Relaxed structures from a DFT study of cyclo[C(C)CCCCHCH] adsorbed on Ru(10-15)

They can include metastable forms and reference structures, such as a clean host or a free molecule. Learned potentials proposed many of the starting structures, and made any amorphous part.

A slab (C7H2Ru80), relaxed in rev-vdW-DF2 with the first 40 atoms held:
89
Lattice="12.5651 0 0 -1.1695 10.7792 0 0 0 25" pbc="T T F"
Ru 6.883 0.747 6
Ru 6.591 3.442 6
Ru 6.299 6.136 6
Ru 6.006 8.831 6
Ru 0.308 0.034 6.134
Ru 0.016 2.728 6.134
Ru -0.276 5.423 6.134
Ru -0.569 8.118 6.134
Ru 4.544 1.856 6.803
Ru 4.252 4.551 6.803
Ru 3.96 7.246 6.803
Ru 3.667 9.941 6.803
Ru 10.535 1.143 6.937
Ru 10.242 3.838 6.937
Ru 9.95 6.533 6.937
Ru 9.657 9.227 6.937
Ru 2.498 0.271 7.607
Ru 2.205 2.966 7.607
Ru 1.913 5.661 7.607
Ru 1.621 8.355 7.607
Ru 8.196 2.252 7.741
Ru 7.903 4.947 7.741
Ru 7.611 7.642 7.741
Ru 7.318 10.337 7.741
Ru 0.159 1.381 8.411
Ru -0.134 4.075 8.411
Ru -0.426 6.77 8.411
Ru -0.718 9.465 8.411
Ru 6.149 0.667 8.544
Ru 5.857 3.362 8.544
Ru 5.564 6.057 8.544
Ru 5.272 8.752 8.544
Ru 10.385 2.49 9.214
Ru 10.092 5.185 9.214
Ru 9.8 7.88 9.214
Ru 9.508 10.574 9.214
Ru 3.81 1.777 9.348
Ru 3.518 4.471 9.348
Ru 3.225 7.166 9.348
Ru 2.933 9.861 9.348
Ru 8.327 0.911 10.001
Ru 8.059 3.609 10.02
Ru 7.763 6.305 10.014
Ru 7.475 8.991 10.043
Ru 1.762 0.19 10.105
Ru 1.473 2.879 10.111
Ru 1.188 5.578 10.105
Ru 0.894 8.268 10.115
Ru 5.994 2.041 10.786
Ru 5.699 4.715 10.803
Ru 5.405 7.394 10.779
Ru 5.122 10.094 10.803
Ru 11.985 1.298 10.943
Ru 11.391 6.67 10.933
Ru 11.667 3.988 10.957
Ru 11.124 9.395 10.96
Ru 3.918 0.441 11.628
Ru 3.618 3.137 11.625
Ru 3.357 5.819 11.632
Ru 3.055 8.501 11.623
Ru 9.342 5.117 11.73
Ru 9.638 2.485 11.786
Ru 8.747 10.527 11.786
Ru 9.052 7.762 11.86
Ru 1.6 1.507 12.334
Ru 1.29 4.224 12.319
Ru 1.048 6.891 12.332
Ru 0.788 9.615 12.325
Ru 7.216 3.565 12.483
Ru 6.947 6.201 12.481
Ru 7.377 0.854 12.566
Ru 6.611 8.941 12.576
Ru 11.97 2.692 13.112
Ru 11.646 5.339 13.096
Ru 11.48 8.025 13.106
C 9.203 1.186 13.234
Ru 5.244 1.977 13.237
Ru 4.998 4.657 13.239
Ru 4.717 7.346 13.229
Ru 4.353 10.036 13.243
Ru 11.162 10.735 13.194
C 8.187 9.607 13.694
C 9.198 8.602 13.756
C 9.798 0.175 14.064
C 10.359 8.788 14.537
C 10.961 0.37 14.915
C 10.606 10.02 15.248
H 11.064 1.323 15.444
H 11.394 10.095 15.998

A slab (C7H2Ru80), relaxed in rev-vdW-DF2 with the first 40 atoms held:
89
Lattice="12.5651 0 0 -1.1695 10.7792 0 0 0 25" pbc="T T F"
Ru 6.883 0.747 6
Ru 6.591 3.442 6
Ru 6.299 6.136 6
Ru 6.006 8.831 6
Ru 0.308 0.034 6.134
Ru 0.016 2.728 6.134
Ru -0.276 5.423 6.134
Ru -0.569 8.118 6.134
Ru 4.544 1.856 6.803
Ru 4.252 4.551 6.803
Ru 3.96 7.246 6.803
Ru 3.667 9.941 6.803
Ru 10.535 1.143 6.937
Ru 10.242 3.838 6.937
Ru 9.95 6.533 6.937
Ru 9.657 9.227 6.937
Ru 2.498 0.271 7.607
Ru 2.205 2.966 7.607
Ru 1.913 5.661 7.607
Ru 1.621 8.355 7.607
Ru 8.196 2.252 7.741
Ru 7.903 4.947 7.741
Ru 7.611 7.642 7.741
Ru 7.318 10.337 7.741
Ru 0.159 1.381 8.411
Ru -0.134 4.075 8.411
Ru -0.426 6.77 8.411
Ru -0.718 9.465 8.411
Ru 6.149 0.667 8.544
Ru 5.857 3.362 8.544
Ru 5.564 6.057 8.544
Ru 5.272 8.752 8.544
Ru 10.385 2.49 9.214
Ru 10.092 5.185 9.214
Ru 9.8 7.88 9.214
Ru 9.508 10.574 9.214
Ru 3.81 1.777 9.348
Ru 3.518 4.471 9.348
Ru 3.225 7.166 9.348
Ru 2.933 9.861 9.348
Ru 8.347 0.91 9.998
Ru 8.03 3.602 9.992
Ru 7.766 6.297 10.006
Ru 7.473 8.992 10.005
Ru 1.762 0.182 10.103
Ru 1.47 2.876 10.132
Ru 1.184 5.589 10.121
Ru 0.892 8.273 10.122
Ru 5.989 2.01 10.817
Ru 5.697 4.718 10.769
Ru 5.422 7.404 10.795
Ru 5.131 10.109 10.793
Ru 11.968 1.278 10.915
Ru 11.651 3.993 10.943
Ru 11.379 6.688 10.925
Ru 11.089 9.376 10.932
Ru 3.638 3.146 11.639
Ru 3.042 8.516 11.645
Ru 3.913 0.423 11.651
Ru 9.569 2.425 11.743
Ru 9.326 5.105 11.737
Ru 3.356 5.823 11.652
Ru 9.054 7.799 11.733
Ru 8.745 10.503 11.748
Ru 0.995 6.965 12.324
Ru 0.7 9.627 12.328
Ru 1.532 1.504 12.398
Ru 1.288 4.254 12.351
Ru 7.613 0.785 12.457
Ru 7.258 3.506 12.473
Ru 6.976 6.223 12.473
Ru 6.668 8.91 12.469
Ru 11.683 2.502 13.145
Ru 11.317 8.02 13.085
Ru 10.991 10.707 13.082
Ru 11.497 5.402 13.174
Ru 4.743 7.359 13.228
Ru 4.437 10.048 13.219
Ru 5.287 1.918 13.279
Ru 5.086 4.727 13.331
C 2.23 2.814 13.826
C 3.659 2.947 13.996
C 0.078 3.981 14.037
C 1.409 3.773 14.579
C 4.165 3.942 14.862
C 1.987 4.549 15.642
C 3.35 4.592 15.833
H 1.317 5.159 16.253
H 3.79 5.215 16.613

A slab (C7H2Ru80), relaxed in rev-vdW-DF2 with the first 40 atoms held:
89
Lattice="12.5651 0 0 -1.1695 10.7792 0 0 0 25" pbc="T T F"
Ru 6.883 0.747 6
Ru 6.591 3.442 6
Ru 6.299 6.136 6
Ru 6.006 8.831 6
Ru 0.308 0.034 6.134
Ru 0.016 2.728 6.134
Ru -0.276 5.423 6.134
Ru -0.569 8.118 6.134
Ru 4.544 1.856 6.803
Ru 4.252 4.551 6.803
Ru 3.96 7.246 6.803
Ru 3.667 9.941 6.803
Ru 10.535 1.143 6.937
Ru 10.242 3.838 6.937
Ru 9.95 6.533 6.937
Ru 9.657 9.227 6.937
Ru 2.498 0.271 7.607
Ru 2.205 2.966 7.607
Ru 1.913 5.661 7.607
Ru 1.621 8.355 7.607
Ru 8.196 2.252 7.741
Ru 7.903 4.947 7.741
Ru 7.611 7.642 7.741
Ru 7.318 10.337 7.741
Ru 0.159 1.381 8.411
Ru -0.134 4.075 8.411
Ru -0.426 6.77 8.411
Ru -0.718 9.465 8.411
Ru 6.149 0.667 8.544
Ru 5.857 3.362 8.544
Ru 5.564 6.057 8.544
Ru 5.272 8.752 8.544
Ru 10.385 2.49 9.214
Ru 10.092 5.185 9.214
Ru 9.8 7.88 9.214
Ru 9.508 10.574 9.214
Ru 3.81 1.777 9.348
Ru 3.518 4.471 9.348
Ru 3.225 7.166 9.348
Ru 2.933 9.861 9.348
Ru 8.326 0.92 10.022
Ru 8.054 3.597 10.014
Ru 7.759 6.297 10.01
Ru 7.466 8.986 9.99
Ru 1.756 0.188 10.123
Ru 1.48 2.884 10.118
Ru 1.18 5.58 10.115
Ru 0.888 8.272 10.121
Ru 5.981 2.009 10.785
Ru 5.712 4.707 10.803
Ru 5.396 7.374 10.8
Ru 5.115 10.117 10.79
Ru 11.974 1.309 10.937
Ru 11.677 4.003 10.935
Ru 11.393 6.7 10.952
Ru 11.101 9.386 10.955
Ru 3.897 0.453 11.603
Ru 3.33 5.81 11.627
Ru 3.048 8.505 11.647
Ru 9.628 2.433 11.74
Ru 3.649 3.119 11.669
Ru 9.333 5.11 11.742
Ru 9.047 7.782 11.698
Ru 8.754 10.511 11.681
Ru 1.566 1.541 12.344
Ru 1.274 4.221 12.332
Ru 1.02 6.912 12.331
Ru 0.709 9.608 12.337
Ru 7.262 3.48 12.472
Ru 6.99 6.161 12.464
Ru 6.693 8.86 12.486
Ru 7.635 0.789 12.604
Ru 11.885 2.69 13.087
Ru 11.607 5.352 13.087
Ru 11.272 8.109 13.143
Ru 11.022 10.764 13.135
Ru 5.344 1.9 13.229
Ru 5.032 4.636 13.233
Ru 4.768 7.327 13.311
Ru 4.405 10.008 13.265
C 9.061 10.143 13.71
C 7.641 10.343 13.91
C 5.668 8.918 14.337
C 9.845 9.117 14.292
C 7.034 9.241 14.694
C 9.258 8.444 15.425
C 7.888 8.447 15.55
H 9.865 7.818 16.083
H 7.401 7.796 16.281

A slab (C7H2Ru80), relaxed in rev-vdW-DF2 with the first 40 atoms held:
89
Lattice="12.5651 0 0 -1.1695 10.7792 0 0 0 25" pbc="T T F"
Ru 6.883 0.747 6
Ru 6.591 3.442 6
Ru 6.299 6.136 6
Ru 6.006 8.831 6
Ru 0.308 0.034 6.134
Ru 0.016 2.728 6.134
Ru -0.276 5.423 6.134
Ru -0.569 8.118 6.134
Ru 4.544 1.856 6.803
Ru 4.252 4.551 6.803
Ru 3.96 7.246 6.803
Ru 3.667 9.941 6.803
Ru 10.535 1.143 6.937
Ru 10.242 3.838 6.937
Ru 9.95 6.533 6.937
Ru 9.657 9.227 6.937
Ru 2.498 0.271 7.607
Ru 2.205 2.966 7.607
Ru 1.913 5.661 7.607
Ru 1.621 8.355 7.607
Ru 8.196 2.252 7.741
Ru 7.903 4.947 7.741
Ru 7.611 7.642 7.741
Ru 7.318 10.337 7.741
Ru 0.159 1.381 8.411
Ru -0.134 4.075 8.411
Ru -0.426 6.77 8.411
Ru -0.718 9.465 8.411
Ru 6.149 0.667 8.544
Ru 5.857 3.362 8.544
Ru 5.564 6.057 8.544
Ru 5.272 8.752 8.544
Ru 10.385 2.49 9.214
Ru 10.092 5.185 9.214
Ru 9.8 7.88 9.214
Ru 9.508 10.574 9.214
Ru 3.81 1.777 9.348
Ru 3.518 4.471 9.348
Ru 3.225 7.166 9.348
Ru 2.933 9.861 9.348
Ru 8.344 0.908 10.015
Ru 8.041 3.58 10.024
Ru 7.733 6.291 10
Ru 7.47 8.992 10.015
Ru 1.773 0.19 10.103
Ru 1.471 2.883 10.128
Ru 1.175 5.577 10.127
Ru 0.885 8.272 10.123
Ru 5.995 2.012 10.782
Ru 5.715 4.714 10.812
Ru 5.411 7.419 10.801
Ru 5.124 10.105 10.801
Ru 11.39 6.68 10.935
Ru 11.091 9.372 10.948
Ru 11.989 1.285 10.95
Ru 11.68 4.011 10.951
Ru 3.933 0.441 11.64
Ru 3.626 3.135 11.644
Ru 3.325 5.83 11.639
Ru 3.034 8.51 11.639
Ru 9.344 5.083 11.691
Ru 9.03 7.82 11.726
Ru 8.747 10.473 11.732
Ru 9.619 2.368 11.846
Ru 1.663 1.488 12.328
Ru 1.299 4.235 12.348
Ru 0.993 6.911 12.34
Ru 0.746 9.664 12.315
Ru 7.522 0.821 12.487
Ru 6.652 8.954 12.478
Ru 7.259 3.595 12.579
Ru 6.888 6.263 12.579
Ru 11.953 2.605 13.102
Ru 11.28 8.065 13.11
Ru 11.059 10.718 13.091
Ru 5.31 1.97 13.229
Ru 4.955 4.655 13.24
Ru 4.692 7.356 13.236
Ru 4.412 10.043 13.232
Ru 11.529 5.326 13.272
C 8.814 6.214 13.472
C 10.142 2.916 13.691
C 8.611 4.787 13.685
C 9.998 6.834 14.067
C 9.745 4.116 14.347
C 10.676 6.219 15.192
C 10.618 4.805 15.28
H 11.289 6.796 15.886
H 11.198 4.247 16.018
